Relaxed crystal structures

SrC4O4 (P4/m), relaxed in r2SCAN+rVV10:
{"group": "P4/m", "cell": {"a": 5.861, "c": 3.381}, "sites": [["Sr", "1d", 0.5, 0.5, 0.5], ["C", "4j", 0.1489, 0.0966, 0], ["O", "4j", 0.3291, 0.2107, 0]]}

Y2O2(C4O4) (C2/m), relaxed in r2SCAN+rVV10:
{"group": "C2/m", "cell": {"a": 9.881, "b": 7.804, "c": 4.258, "beta": 106.21}, "sites": [["Y", "4i", 0.1391, 0, 0.3481], ["C", "8j", 0.0559, 0.407, 0.1535], ["O", "4i", 0.0931, 0, 0.816], ["O", "8j", 0.1321, 0.3083, 0.3593]]}

Al2O2(C4O4) (C2/m), relaxed in r2SCAN+rVV10:
{"group": "C2/m", "cell": {"a": 10.75, "b": 6.797, "c": 3.591, "beta": 94.66}, "sites": [["Al", "4i", 0.0905, 0, 0.2732], ["C", "8j", 0.0589, 0.393, 0.1197], ["O", "4i", 0.0814, 0, 0.7695], ["O", "8j", 0.1325, 0.2714, 0.2818]]}

TiO(C4O4) (P4), relaxed in r2SCAN+rVV10:
{"group": "P4", "cell": {"a": 5.82, "c": 3.723}, "sites": [["Ti", "1b", 0.5, 0.5, 0.04], ["O", "1b", 0.5, 0.5, 0.5007], ["C", "4d", 0.1534, 0.091, -0.0007], ["O", "4d", 0.3394, 0.1959, 0.0011]]}

ZrO(C4O4) (P4/m), relaxed in r2SCAN+rVV10:
{"group": "P4/m", "cell": {"a": 6.079, "c": 3.962}, "sites": [["Zr", "1a", 0, 0, 0], ["C", "4j", 0.3556, 0.4093, 0], ["O", "1b", 0, 0, 0.5], ["O", "4j", 0.181, 0.3027, 0]]}

ZrO(C4O4) (Pm), relaxed in r2SCAN+rVV10:
{"group": "Pm", "cell": {"a": 6.075, "b": 3.951, "c": 6.084, "beta": 90.02}, "sites": [["Zr", "1a", 0, 0, 0], ["O", "1b", 0.0196, 0.5, 0.0036], ["C", "1a", 0.3566, 0, 0.4095], ["C", "1a", 0.5922, 0, 0.3562], ["C", "1a", 0.6456, 0, 0.5906], ["C", "1a", 0.4108, 0, 0.6448], ["O", "1a", 0.1816, 0, 0.3044], ["O", "1a", 0.6995, 0, 0.1815], ["O", "1a", 0.8202, 0, 0.6985], ["O", "1a", 0.3051, 0, 0.8192]]}

ZrO(C4O4) (P4/m), relaxed in r2SCAN:
{"group": "P4/m", "cell": {"a": 6.115, "c": 3.973}, "sites": [["Zr", "1a", 0, 0, 0], ["C", "4j", 0.3585, 0.4067, 0], ["O", "1b", 0, 0, 0.5], ["O", "4j", 0.1874, 0.2969, 0]]}

HfO(C4O4) (P4/m), relaxed in r2SCAN+rVV10:
{"group": "P4/m", "cell": {"a": 6.026, "c": 3.944}, "sites": [["Hf", "1a", 0, 0, 0], ["C", "4j", 0.3537, 0.4097, 0], ["O", "1b", 0, 0, 0.5], ["O", "4j", 0.1764, 0.304, 0]]}

TiO(C4O4) (P1), relaxed in r2SCAN+rVV10:
{"group": "P1", "cell": {"a": 5.516, "b": 5.823, "c": 3.753, "alpha": 88.43, "beta": 70.08, "gamma": 89.57}, "sites": [["Ti", "1a", 0.5, 0.5, 0.04], ["O", "1a", 0.4968, 0.4983, 0.4962], ["O", "1a", 0.3242, 0.1905, 0.1094], ["O", "1a", 0.676, 0.806, 0.8826], ["O", "1a", 0.8398, 0.3355, 0.8408], ["O", "1a", 0.1593, 0.6622, 0.1475], ["C", "1a", 0.1499, 0.0888, 0.0365], ["C", "1a", 0.8529, 0.9096, 0.9491], ["C", "1a", 0.9269, 0.152, 0.9268], ["C", "1a", 0.0754, 0.8458, 0.0584]]}

ZrO(C4O4) (P1), relaxed in r2SCAN+rVV10:
{"group": "P1", "cell": {"a": 5.67, "b": 6.12, "c": 3.952, "alpha": 88.37, "beta": 68.55, "gamma": 89.56}, "sites": [["Zr", "1a", 0.5, 0.5, 0], ["O", "1a", 0.5228, 0.5149, 0.4887], ["O", "1a", 0.3032, 0.1929, 0.1224], ["O", "1a", 0.6973, 0.8128, 0.8776], ["O", "1a", 0.848, 0.3164, 0.8397], ["O", "1a", 0.1559, 0.6841, 0.1582], ["C", "1a", 0.1382, 0.0885, 0.0525], ["C", "1a", 0.8612, 0.9129, 0.9523], ["C", "1a", 0.93, 0.1445, 0.9324], ["C", "1a", 0.0709, 0.857, 0.072]]}

ScC2O3 (P-1), relaxed in r2SCAN+rVV10:
{"group": "P-1", "cell": {"a": 5.667, "b": 7.451, "c": 4.017, "alpha": 82.44, "beta": 109.68, "gamma": 71.22}, "sites": [["Sc", "2i", 0.2288, 0.9132, 0.3792], ["O", "2i", 0.825, 0.0703, 0.1508], ["O", "2i", 0.3141, 0.1915, 0.3481], ["O", "2i", 0.7749, 0.374, 0.5692], ["C", "2i", 0.1396, 0.3611, 0.1547], ["C", "2i", 0.897, 0.4404, 0.8088]]}
